Relaxed structures from a DFT study of interstitial H in amorphous In-Ga-Zn oxide (In:Ga:Zn = 1:3:2)

They can include metastable forms and reference structures, such as a clean host or a free molecule. Learned potentials proposed many of the starting structures, and made any amorphous part.

A periodic cell (Ga36HIn12O96Zn24, charge +1), relaxed in HSE06:
169
Lattice="12.8947 0 0 0 12.8947 0 0 0 12.8947" pbc="T T T"
O 11.659 0.146 0.142
Ga 10.606 4.511 0.236
O 6.592 9.684 0.172
O 9.127 10.814 0.227
O 9.672 2.926 0.256
O 11.096 8.492 0.35
O 6.191 6.828 0.455
O 6.386 12.739 0.461
O 3.132 7.337 0.611
Zn 3.426 3.166 0.738
O 7.108 2.921 0.84
Ga 0.675 4.931 0.836
O 12.172 3.751 0.955
In 4.909 8.369 0.992
H 7.131 9.582 1.001
O 4.126 10.333 1.108
Zn 2.283 11.164 1.211
O 0.824 9.732 1.251
Ga 7.805 11.831 1.321
Ga 6.16 1.416 1.408
In 6.736 5.01 1.421
O 9.093 0.238 1.548
O 10.249 5.751 1.548
O 0.234 6.599 1.491
Ga 9.978 9.607 1.585
O 2.178 4.354 1.663
Ga 11.426 7.144 1.681
Zn 1.705 7.918 1.723
Ga 10.843 12.616 1.743
O 0.842 1.515 1.902
O 4.529 2.015 1.973
Zn 8.823 2.14 2.053
O 11.154 10.886 2.224
O 8.321 9.45 2.342
In 12.189 2.573 2.844
O 5.119 4.641 2.761
Zn 4.661 11.385 2.812
O 6.593 11.354 2.782
O 2.904 12.219 2.796
O 7.147 1.419 3
O 4.888 7.794 3.019
O 10.996 8.368 2.953
O 7.913 5.393 3.063
Zn 2.26 1.122 3.159
Ga 9.688 5.034 3.213
O 11.28 0.649 3.258
O 10.033 3.192 3.3
In 12.672 9.812 3.279
Ga 1.923 4.316 3.465
Ga 4.703 2.99 3.559
Ga 4.494 6.125 3.649
O 1.42 8.53 3.569
O 0.121 4.297 3.752
Ga 7.694 10.245 3.898
O 2.886 2.863 4.01
O 2.693 5.898 3.978
O 0.68 11.525 4.122
O 10.803 5.925 4.356
O 8.569 11.881 4.379
Ga 12.473 0.042 4.529
Ga 7.386 0.431 4.498
O 0.367 1.657 4.609
Zn 4.572 8.841 4.597
O 4.066 10.693 4.636
Zn 7.222 5.726 4.849
Ga 1.824 7.326 4.862
Ga 2.423 11.548 4.864
In 10.479 7.889 5.039
O 5.509 2.467 5.075
O 8.978 9.442 5.213
O 11.63 9.699 5.197
Ga 12.26 5.027 5.313
O 5.346 5.943 5.282
Zn 9.499 2.882 5.358
O 6.43 9.488 5.364
O 2.727 0.372 5.506
In 10.023 11.185 5.648
O 0.425 6.588 5.739
O 6.118 12.632 5.733
O 8.18 1.491 5.837
O 8.274 4.359 5.75
O 8.333 7 5.789
O 3.364 7.853 5.772
O 11.721 12.279 6.098
O 10.876 3.995 6.224
Zn 5.282 10.946 6.22
In 4.446 1.161 6.337
In 1.424 2.145 6.275
Zn 6.857 3.188 6.265
Ga 7.743 8.585 6.359
Zn 12.826 10.415 6.511
O 1.808 10.586 6.464
O 0.462 4.066 6.642
Ga 4.317 6.562 6.713
Zn 9.463 5.591 6.818
O 10.818 7.13 6.959
O 3.192 2.644 7.081
In 7.372 0.211 7.486
O 3.084 5.503 7.54
Zn 1.131 5.742 7.456
O 9.246 11.826 7.507
O 0.01 1.628 7.737
Ga 11.808 3.181 7.653
Zn 11.247 0.243 7.802
O 4.308 10.858 7.884
O 6.408 3.813 8.01
O 5.507 7.035 8.026
Ga 2.642 10.092 8.019
O 5.474 1.069 8.077
O 10.355 1.934 8.082
O 8.333 8.907 8.102
O 12.361 9.583 8.238
Ga 11.872 7.764 8.297
Ga 3.195 3.897 8.375
Zn 6.752 5.571 8.609
O 6.831 11.354 8.636
O 8.716 5.934 8.75
O 2.965 8.427 8.667
Ga 8.511 10.666 8.746
O 0.389 6.76 8.888
O 7.726 1.368 9.121
O 11.686 4.306 9.088
Ga 6.158 2.403 9.19
Ga 8.949 7.668 9.37
O 11.984 12.341 9.427
O 1.763 3.597 9.481
Ga 4.539 7.747 9.499
Ga 5.3 10.739 9.455
Zn 0.339 1.033 9.588
Ga 9.373 1.858 9.603
O 1.747 10.736 9.605
O 4.371 3.313 9.716
Ga 12.778 10.705 9.65
O 10.722 7.712 9.76
O 2.179 0.595 9.875
Zn 10.058 4.95 9.871
Zn 1.698 7.677 10.004
O 5.536 9.093 10.192
O 9.143 10.532 10.407
Zn 2.836 2.265 10.548
O 6.072 5.837 10.478
O 9.197 3.401 10.57
In 0.171 4.2 10.606
O 3.38 6.756 10.594
Ga 2.618 11.981 10.762
O 4.439 11.607 10.887
O 9.798 0.745 10.993
O 6.476 2.938 11.045
Ga 5.228 4.3 11.043
O 8.213 7.815 11.063
O 12.693 2.151 11.25
Zn 11.692 7.2 11.333
O 12.089 10.531 11.373
O 0.484 8.09 11.509
In 10.45 11.797 11.48
O 11.238 5.327 11.6
Ga 7.144 6.554 11.797
Zn 8.109 9.62 11.769
Ga 8.04 3.305 12.038
O 1.34 5.216 12.038
Zn 10.943 1.802 12.124
Ga 3.045 6.023 12.224
O 2.648 2.011 12.389
O 1.811 12.024 12.427
O 4.274 4.638 12.541
O 8.034 5.112 12.566
Ga 12.751 9.389 12.626
Zn 5.181 11.323 12.656
In 0.894 1.007 12.812

A periodic cell (Ga36HIn12O96Zn24, charge +1), relaxed in r2SCAN:
169
Lattice="12.8947 0 0 0 12.8947 0 0 0 12.8947" pbc="T T T"
O 11.726 0.182 0.109
O 9.519 10.81 0.077
O 9.652 2.924 0.268
Ga 10.625 4.49 0.252
O 11.178 8.411 0.342
O 6.239 6.984 0.463
O 6.339 12.865 0.502
Ga 7.951 11.855 0.637
O 3.122 7.287 0.662
Zn 3.462 3.181 0.757
O 7.09 2.97 0.889
Ga 0.691 4.875 0.863
O 12.175 3.706 0.962
In 4.865 8.385 1.014
O 4.148 10.31 0.964
Zn 2.282 11.15 1.054
O 0.896 9.696 1.246
O 9.086 0.211 1.384
In 6.674 5.06 1.414
Ga 6.143 1.47 1.485
O 0.271 6.542 1.54
Ga 10.076 9.613 1.543
O 10.246 5.73 1.56
O 2.21 4.341 1.704
Ga 11.462 7.094 1.728
Ga 10.845 12.58 1.662
Zn 1.718 7.875 1.786
O 0.851 1.548 1.941
Zn 8.825 2.093 2.037
H 6.512 10.42 1.954
O 4.49 2.039 2.063
O 11.246 10.89 2.222
O 8.471 9.45 2.346
O 2.901 12.288 2.522
O 5.08 4.667 2.793
O 6.267 10.749 2.842
Zn 4.454 11.321 2.805
In 12.151 2.561 2.876
Zn 2.403 1.155 2.997
O 7.179 1.415 3.036
O 4.832 7.814 3.047
O 11.085 8.355 2.97
O 7.872 5.418 3.065
O 11.23 0.603 3.214
Ga 9.642 5.023 3.217
O 9.995 3.173 3.309
In 12.725 9.826 3.296
Ga 1.892 4.314 3.501
Ga 4.666 3.039 3.638
O 1.465 8.544 3.607
O 0.088 4.329 3.743
Ga 4.457 6.149 3.688
Ga 7.752 10.132 3.876
O 2.664 5.89 4.046
O 2.837 2.843 4.074
O 0.726 11.562 4.143
O 8.438 11.846 4.328
O 10.768 5.914 4.359
Ga 12.448 0.046 4.507
Ga 7.364 0.464 4.553
Zn 4.549 8.88 4.616
O 0.156 1.726 4.707
O 3.961 10.73 4.684
Zn 7.194 5.715 4.858
Ga 1.808 7.335 4.917
In 10.475 7.888 5.045
O 5.512 2.453 5.108
Ga 2.341 11.52 5.09
O 11.604 9.717 5.19
Ga 12.231 5.032 5.319
O 5.329 5.947 5.311
O 8.949 9.428 5.255
Zn 9.492 2.87 5.357
O 6.378 9.435 5.422
O 2.679 0.376 5.548
In 9.976 11.221 5.586
O 8.256 4.344 5.748
O 0.385 6.612 5.773
O 8.323 6.976 5.796
O 3.348 7.893 5.816
O 6.08 12.636 5.756
O 8.189 1.481 5.882
O 11.701 12.263 6.094
O 10.846 3.994 6.231
Zn 5.297 10.924 6.226
In 1.415 2.153 6.252
Zn 6.845 3.194 6.297
In 4.424 1.147 6.383
Ga 7.693 8.541 6.393
O 0.447 4.07 6.634
Zn 12.733 10.384 6.564
O 1.728 10.529 6.57
Ga 4.318 6.601 6.742
Zn 9.453 5.572 6.826
O 10.803 7.108 6.979
O 3.19 2.666 7.081
In 7.358 0.207 7.536
O 3.089 5.521 7.547
Zn 1.138 5.709 7.455
O 9.233 11.847 7.475
Ga 11.786 3.164 7.647
O 12.891 1.615 7.742
Zn 11.245 0.233 7.801
O 4.324 10.782 7.879
O 6.38 3.815 8.033
O 5.542 7.057 8.031
O 5.45 1.056 8.134
O 10.336 1.914 8.09
O 8.328 8.889 8.107
Ga 2.671 9.994 8.052
Ga 11.889 7.676 8.327
O 12.38 9.5 8.27
Ga 3.201 3.913 8.383
Zn 6.755 5.576 8.601
O 2.978 8.333 8.707
Ga 8.547 10.655 8.716
O 6.848 11.325 8.666
O 8.696 5.932 8.752
O 0.398 6.656 8.931
O 11.639 4.306 9.068
O 7.71 1.38 9.171
Ga 6.136 2.409 9.232
Ga 8.966 7.67 9.366
O 12.002 12.295 9.439
O 1.742 3.617 9.46
Ga 5.313 10.689 9.469
Zn 0.329 1.077 9.595
Ga 9.369 1.876 9.627
Ga 4.573 7.671 9.563
O 1.807 10.725 9.588
Ga 12.855 10.652 9.634
O 2.184 0.651 9.806
O 4.355 3.347 9.751
O 10.735 7.609 9.786
Zn 10.045 4.977 9.883
Zn 1.71 7.585 10.031
O 5.503 9.06 10.27
O 9.311 10.487 10.31
O 6.048 5.91 10.472
Zn 2.797 2.308 10.562
O 9.185 3.425 10.595
In 0.151 4.269 10.575
O 3.39 6.649 10.614
Ga 2.635 12.038 10.692
O 4.446 11.675 10.806
O 9.793 0.735 11.004
O 6.464 2.975 11.068
Ga 5.228 4.35 11.059
O 8.25 7.857 11.068
O 12.685 2.184 11.228
In 10.647 11.807 11.327
Zn 11.633 7.224 11.432
O 12.228 10.463 11.359
O 0.525 7.971 11.534
O 11.239 5.316 11.615
Zn 8.232 9.667 11.728
Ga 7.143 6.625 11.788
Zn 10.942 1.82 12.12
Ga 8.022 3.332 12.069
O 1.377 5.139 12.07
Ga 3.043 5.988 12.274
O 1.787 12.06 12.33
O 2.669 2.037 12.406
Zn 5.229 11.39 12.54
O 4.367 4.672 12.632
O 7.968 5.152 12.565
Ga 12.841 9.318 12.623
In 0.893 1.04 12.829
O 6.9 10.418 12.877

A periodic cell (Ga36HIn12O96Zn24, charge +1), relaxed in HSE06:
169
Lattice="12.8947 0 0 0 12.8947 0 0 0 12.8947" pbc="T T T"
O 11.734 0.176 0.112
O 9.534 10.829 0.079
O 9.655 2.936 0.261
Ga 10.633 4.492 0.262
O 11.17 8.427 0.353
O 6.225 6.981 0.473
O 6.358 12.89 0.484
Ga 7.966 11.889 0.609
Zn 3.455 3.182 0.75
O 3.106 7.278 0.654
O 7.106 2.985 0.9
Ga 0.687 4.877 0.862
O 12.175 3.708 0.974
In 4.836 8.354 1.036
O 4.167 10.289 0.967
Zn 2.292 11.141 1.056
O 0.887 9.695 1.238
O 9.102 0.218 1.386
In 6.704 5.072 1.431
Ga 6.16 1.481 1.481
O 0.252 6.538 1.527
Ga 10.082 9.627 1.539
O 10.254 5.731 1.566
O 2.196 4.335 1.702
Ga 11.454 7.105 1.724
Ga 10.855 12.577 1.661
Zn 1.691 7.872 1.769
O 0.848 1.544 1.932
H 6.529 10.427 1.946
O 4.513 2.053 2.043
Zn 8.832 2.099 2.041
O 11.252 10.891 2.23
O 8.495 9.429 2.353
O 2.909 12.278 2.529
O 5.103 4.674 2.793
O 6.286 10.746 2.834
Zn 4.455 11.292 2.815
In 12.166 2.553 2.877
Zn 2.384 1.139 3.006
O 7.184 1.402 3.035
O 11.105 8.352 2.982
O 7.893 5.428 3.068
O 4.816 7.803 3.057
O 11.251 0.607 3.205
Ga 9.657 5.025 3.222
O 10.006 3.178 3.312
In 12.724 9.822 3.301
Ga 1.893 4.298 3.497
Ga 4.675 3.039 3.619
O 1.443 8.525 3.601
Ga 4.455 6.137 3.695
O 0.093 4.304 3.756
Ga 7.769 10.136 3.862
O 2.665 5.872 4.036
O 2.854 2.838 4.05
O 0.727 11.55 4.155
O 8.446 11.843 4.333
O 10.769 5.914 4.373
Ga 12.45 0.036 4.503
Ga 7.374 0.461 4.556
Zn 4.563 8.862 4.642
O 0.199 1.698 4.692
O 3.957 10.713 4.688
Zn 7.201 5.728 4.857
Ga 1.806 7.315 4.899
In 10.484 7.895 5.037
O 5.505 2.47 5.104
Ga 2.347 11.521 5.095
O 8.955 9.428 5.245
O 11.598 9.727 5.188
Ga 12.232 5.02 5.322
O 5.328 5.943 5.312
Zn 9.485 2.884 5.36
O 6.384 9.437 5.435
O 2.693 0.369 5.561
In 9.97 11.216 5.595
O 8.251 4.351 5.746
O 0.393 6.587 5.758
O 8.321 6.987 5.8
O 3.343 7.86 5.804
O 6.082 12.646 5.752
O 8.186 1.481 5.885
O 11.68 12.272 6.081
O 10.846 3.999 6.247
Zn 5.3 10.933 6.221
In 1.4 2.138 6.268
Zn 6.846 3.196 6.302
In 4.426 1.168 6.369
Ga 7.708 8.554 6.391
O 0.438 4.054 6.643
Zn 12.733 10.392 6.557
O 1.727 10.542 6.574
Ga 4.306 6.575 6.742
Zn 9.452 5.59 6.819
O 10.801 7.138 6.967
O 3.169 2.653 7.084
In 7.35 0.209 7.532
O 3.078 5.498 7.546
Zn 1.126 5.708 7.452
O 9.213 11.838 7.464
O 12.882 1.616 7.746
Ga 11.783 3.17 7.661
Zn 11.248 0.241 7.797
O 4.32 10.796 7.878
O 6.409 3.813 8.046
O 5.511 7.032 8.042
O 5.462 1.081 8.105
O 10.34 1.917 8.115
O 8.323 8.893 8.112
Ga 2.668 10.018 8.056
Ga 11.873 7.708 8.319
O 12.365 9.527 8.268
Ga 3.187 3.897 8.387
Zn 6.755 5.578 8.621
O 2.966 8.355 8.695
Ga 8.534 10.659 8.716
O 6.842 11.335 8.664
O 8.705 5.937 8.759
O 0.387 6.699 8.897
O 11.659 4.299 9.091
O 7.706 1.361 9.173
Ga 6.147 2.409 9.231
Ga 8.96 7.672 9.372
O 12 12.298 9.437
O 1.747 3.611 9.481
Ga 4.548 7.693 9.544
Ga 5.307 10.702 9.462
Zn 0.334 1.062 9.596
Ga 9.357 1.863 9.638
O 1.8 10.734 9.591
Ga 12.851 10.661 9.634
O 4.361 3.34 9.741
O 2.185 0.64 9.816
O 10.727 7.637 9.782
Zn 10.046 4.956 9.885
Zn 1.697 7.594 10.016
O 5.49 9.069 10.243
O 9.302 10.508 10.306
O 6.051 5.895 10.489
Zn 2.815 2.291 10.564
O 9.17 3.414 10.594
In 0.152 4.217 10.601
O 3.379 6.681 10.613
Ga 2.637 12.033 10.702
O 4.444 11.67 10.811
O 9.795 0.725 11.007
O 6.463 2.971 11.075
Ga 5.226 4.34 11.056
O 8.23 7.858 11.066
O 12.684 2.165 11.241
In 10.646 11.805 11.322
Zn 11.652 7.202 11.402
O 12.228 10.477 11.358
O 0.513 7.988 11.53
O 11.24 5.307 11.621
Zn 8.247 9.671 11.73
Ga 7.128 6.629 11.797
Zn 10.934 1.803 12.134
Ga 8.019 3.347 12.074
O 1.355 5.146 12.066
Ga 3.027 5.989 12.254
O 1.798 12.064 12.339
O 2.649 2.04 12.406
Zn 5.244 11.389 12.543
O 4.329 4.667 12.598
O 7.958 5.162 12.573
Ga 12.823 9.323 12.622
In 0.896 1.03 12.832
O 6.93 10.452 12.871

A periodic cell (Ga36HIn12O96Zn24, charge -1), relaxed in r2SCAN:
169
Lattice="12.8947 0 0 0 12.8947 0 0 0 12.8947" pbc="T T T"
O 9.438 10.686 0.038
O 11.654 0.168 0.122
O 6.653 10.064 0.101
Ga 10.562 4.424 0.277
O 11.208 8.351 0.278
O 9.631 2.815 0.382
O 6.26 6.865 0.526
O 3.257 7.378 0.621
O 6.276 12.691 0.599
Zn 3.5 3.177 0.726
Ga 0.693 4.867 0.85
O 6.994 2.868 0.874
O 12.178 3.689 0.944
In 5.104 8.514 0.969
O 4.129 10.36 1.09
Zn 2.309 11.15 1.144
O 0.915 9.682 1.183
Ga 7.641 11.402 1.283
Ga 10.108 9.588 1.438
Ga 6.136 1.334 1.533
In 6.692 4.973 1.462
O 8.934 12.866 1.549
O 10.254 5.685 1.593
O 0.326 6.538 1.552
Ga 10.731 12.523 1.642
O 2.215 4.311 1.672
Ga 11.493 7.045 1.66
Zn 1.805 7.906 1.719
O 0.882 1.503 1.943
Zn 8.843 1.909 2.101
O 4.462 1.975 2.089
O 11.308 10.85 2.075
O 8.449 9.815 2.212
O 5.029 4.65 2.743
In 12.149 2.511 2.842
Zn 4.649 11.355 2.818
O 2.884 12.172 2.782
O 11.108 8.346 2.865
Zn 2.441 1.14 2.997
O 4.917 7.854 3.017
O 6.535 11.327 2.975
O 7.163 1.394 3.099
O 7.835 5.476 3.135
O 11.182 0.588 3.159
Ga 9.587 4.973 3.249
In 12.73 9.852 3.218
O 9.984 3.136 3.315
Ga 1.887 4.336 3.463
O 1.47 8.585 3.546
Ga 4.64 3.042 3.633
Ga 4.455 6.185 3.598
O 0.084 4.288 3.707
O 2.642 5.948 3.924
Ga 7.718 10.142 3.895
O 2.805 2.873 4.077
O 0.63 11.574 4.148
O 10.751 5.855 4.35
Ga 12.294 0.012 4.534
Ga 7.401 0.28 4.521
Zn 4.575 8.868 4.616
O 8.543 11.69 4.635
O 0.032 1.693 4.731
O 4.042 10.71 4.674
Ga 1.784 7.357 4.844
O 8.907 8.899 4.789
Ga 2.401 11.581 4.834
Zn 7.151 5.744 4.964
In 10.741 7.834 4.955
O 5.46 2.557 5.139
O 11.632 9.7 5.177
Ga 12.212 4.962 5.283
O 5.236 5.92 5.253
O 2.699 0.42 5.445
Zn 9.524 2.821 5.365
O 6.438 9.472 5.386
O 0.302 6.639 5.626
O 8.342 4.372 5.668
O 8.159 1.484 5.818
O 3.308 7.894 5.772
O 6.072 12.661 5.781
In 9.928 10.905 5.933
O 11.619 12.199 6.123
In 1.39 2.132 6.191
Zn 6.916 3.195 6.241
O 10.864 3.959 6.245
Zn 5.33 10.924 6.227
Ga 7.825 8.538 6.285
In 4.423 1.176 6.359
O 7.734 6.778 6.527
Zn 12.823 10.506 6.476
O 1.805 10.615 6.453
O 0.463 4.089 6.6
Ga 4.25 6.577 6.7
Zn 9.411 5.578 6.919
O 10.733 7.098 6.919
O 3.125 2.619 7.117
O 8.976 9.573 7.302
Zn 1.038 5.78 7.391
In 7.354 0.263 7.529
O 2.976 5.505 7.452
O 0.001 1.622 7.724
Ga 11.814 3.178 7.675
O 9.292 12.156 7.678
Zn 11.138 0.245 7.807
O 4.321 10.823 7.872
O 6.461 3.925 7.956
Ga 2.648 10.071 7.991
O 5.453 1.143 8.111
O 10.351 1.997 8.136
O 5.361 7.022 8.062
O 12.32 9.61 8.173
Ga 11.764 7.801 8.269
Ga 3.124 3.935 8.352
Zn 6.847 5.766 8.41
O 6.841 11.303 8.6
O 2.918 8.417 8.696
Ga 8.584 10.732 8.688
O 0.327 6.815 8.785
O 8.803 5.854 8.915
H 7.71 8.383 8.904
O 7.692 1.477 9.142
O 11.706 4.335 9.096
Ga 6.149 2.538 9.156
O 11.974 12.342 9.435
O 1.732 3.618 9.497
Ga 5.312 10.705 9.451
O 1.763 10.789 9.545
Zn 0.319 1.056 9.57
Ga 9.365 1.825 9.642
Ga 8.886 7.645 9.578
Ga 4.5 7.72 9.552
Ga 12.804 10.706 9.586
O 4.361 3.431 9.686
O 10.698 7.767 9.771
O 2.173 0.668 9.864
Zn 10.068 4.866 9.956
Zn 1.651 7.608 9.964
O 5.462 9.081 10.268
O 9.171 10.415 10.327
O 6.147 5.97 10.481
Zn 2.844 2.331 10.561
O 3.344 6.651 10.567
In 0.15 4.209 10.655
Ga 2.617 12.034 10.715
O 9.298 3.298 10.751
O 4.432 11.669 10.809
O 9.75 0.648 10.984
O 6.471 3.047 11.015
Ga 5.249 4.444 10.991
O 12.649 2.146 11.242
O 12.204 10.47 11.325
Zn 11.56 7.224 11.388
O 8.47 7.733 11.415
In 10.512 11.706 11.381
O 0.497 7.942 11.488
O 11.231 5.292 11.663
Zn 8.127 9.624 11.809
Ga 7.221 6.532 11.882
Zn 10.872 1.766 12.094
Ga 7.989 3.232 12.117
O 1.386 5.177 12.073
Ga 3.066 6.047 12.268
O 2.634 2.05 12.402
O 1.824 12.056 12.394
O 4.337 4.67 12.56
Ga 12.851 9.308 12.564
Zn 5.193 11.345 12.55
O 8.039 5.035 12.654
In 0.855 1.021 12.82

A periodic cell (Ga36HIn12O96Zn24, charge -1), relaxed in HSE06:
169
Lattice="12.8947 0 0 0 12.8947 0 0 0 12.8947" pbc="T T T"
O 9.455 10.68 0.029
O 11.662 0.165 0.133
O 6.658 10.064 0.107
Ga 10.59 4.422 0.286
O 11.209 8.359 0.284
O 9.65 2.829 0.368
O 6.253 6.868 0.535
O 3.253 7.38 0.61
O 6.29 12.696 0.6
Zn 3.497 3.175 0.721
Ga 0.7 4.871 0.846
O 7.036 2.871 0.894
O 12.191 3.694 0.962
In 5.09 8.505 0.979
O 4.131 10.351 1.086
Zn 2.31 11.146 1.145
O 0.906 9.684 1.179
Ga 7.635 11.402 1.292
Ga 10.115 9.601 1.437
Ga 6.158 1.338 1.53
In 6.724 4.987 1.479
O 0.316 6.536 1.54
O 8.945 12.861 1.546
O 10.267 5.686 1.591
Ga 10.739 12.523 1.648
O 2.211 4.309 1.671
Ga 11.493 7.055 1.657
Zn 1.789 7.906 1.702
O 0.876 1.503 1.938
Zn 8.847 1.914 2.089
O 4.497 1.992 2.066
O 11.315 10.852 2.085
O 8.464 9.832 2.21
O 5.06 4.658 2.743
In 12.163 2.506 2.849
Zn 4.635 11.34 2.822
O 2.875 12.172 2.791
O 11.109 8.348 2.866
Zn 2.404 1.13 3.035
O 4.907 7.849 3.017
O 6.525 11.3 2.962
O 7.175 1.377 3.1
O 7.865 5.487 3.136
O 11.196 0.593 3.161
Ga 9.612 4.978 3.246
In 12.724 9.845 3.224
O 9.994 3.143 3.313
Ga 1.893 4.322 3.46
O 1.442 8.562 3.541
Ga 4.656 3.042 3.61
Ga 4.458 6.179 3.597
O 0.095 4.265 3.728
O 2.65 5.932 3.914
Ga 7.716 10.147 3.888
O 2.83 2.868 4.052
O 0.627 11.554 4.159
O 10.764 5.865 4.352
Ga 12.3 0.001 4.531
Ga 7.406 0.295 4.54
Zn 4.583 8.858 4.627
O 8.531 11.691 4.638
O 0.086 1.662 4.714
O 4.028 10.698 4.676
Ga 1.788 7.337 4.829
O 8.884 8.889 4.773
Ga 2.398 11.581 4.847
In 10.711 7.845 4.945
Zn 7.164 5.759 4.962
O 5.461 2.567 5.128
O 5.244 5.922 5.247
O 11.605 9.704 5.174
Ga 12.218 4.959 5.292
Zn 9.513 2.842 5.363
O 6.432 9.479 5.389
O 2.704 0.417 5.459
O 0.33 6.609 5.632
O 8.333 4.38 5.68
O 8.156 1.49 5.832
O 3.311 7.865 5.757
O 6.069 12.673 5.781
In 9.917 10.924 5.928
O 11.604 12.203 6.112
In 1.371 2.117 6.222
O 10.866 3.964 6.248
Zn 5.323 10.938 6.218
In 4.422 1.198 6.341
Zn 6.909 3.2 6.254
Ga 7.818 8.551 6.279
O 7.735 6.797 6.524
Zn 12.808 10.499 6.472
O 1.791 10.625 6.461
O 0.453 4.071 6.615
Ga 4.25 6.557 6.694
Zn 9.4 5.601 6.922
O 10.737 7.118 6.905
O 3.11 2.611 7.114
O 8.965 9.598 7.279
Zn 1.05 5.771 7.39
In 7.346 0.268 7.532
O 2.986 5.483 7.453
O 12.877 1.623 7.732
Ga 11.801 3.182 7.684
O 9.277 12.161 7.669
Zn 11.125 0.246 7.808
O 4.312 10.836 7.869
O 6.483 3.916 7.982
Ga 2.64 10.095 7.995
O 5.463 1.169 8.079
O 10.342 2 8.15
O 5.344 7.007 8.065
O 12.323 9.611 8.177
Ga 11.762 7.806 8.264
Ga 3.127 3.918 8.356
Zn 6.837 5.76 8.443
O 6.834 11.31 8.591
O 2.903 8.436 8.679
Ga 8.573 10.736 8.678
O 0.322 6.821 8.769
O 8.809 5.858 8.922
H 7.736 8.401 8.886
O 11.715 4.318 9.118
O 7.678 1.442 9.168
Ga 6.156 2.53 9.167
Ga 5.305 10.719 9.441
O 11.978 12.337 9.42
O 1.744 3.617 9.51
Ga 4.474 7.744 9.526
Zn 0.318 1.039 9.572
Ga 9.349 1.817 9.648
Ga 8.892 7.641 9.584
Ga 12.801 10.707 9.587
O 1.758 10.793 9.553
O 4.367 3.418 9.684
O 10.701 7.767 9.769
O 2.172 0.658 9.866
Zn 10.071 4.852 9.962
Zn 1.64 7.614 9.951
O 5.45 9.091 10.235
O 9.156 10.436 10.318
O 6.15 5.947 10.493
Zn 2.849 2.316 10.562
O 3.335 6.684 10.563
O 9.271 3.294 10.742
In 0.16 4.181 10.663
Ga 2.618 12.031 10.723
O 4.431 11.667 10.812
O 9.779 0.642 10.973
O 6.464 3.032 11.034
Ga 5.249 4.428 10.993
O 12.661 2.139 11.255
O 12.199 10.485 11.324
Zn 11.578 7.213 11.378
O 8.447 7.734 11.408
In 10.502 11.698 11.38
O 0.491 7.966 11.481
O 11.24 5.284 11.669
Zn 8.132 9.628 11.81
Ga 7.205 6.536 11.888
Zn 10.88 1.749 12.102
Ga 7.99 3.245 12.121
O 1.375 5.186 12.066
Ga 3.061 6.056 12.25
O 2.624 2.049 12.403
O 1.829 12.065 12.399
O 4.309 4.67 12.533
Ga 12.838 9.319 12.562
Zn 5.207 11.345 12.553
O 8.018 5.043 12.661
In 0.862 1.019 12.827
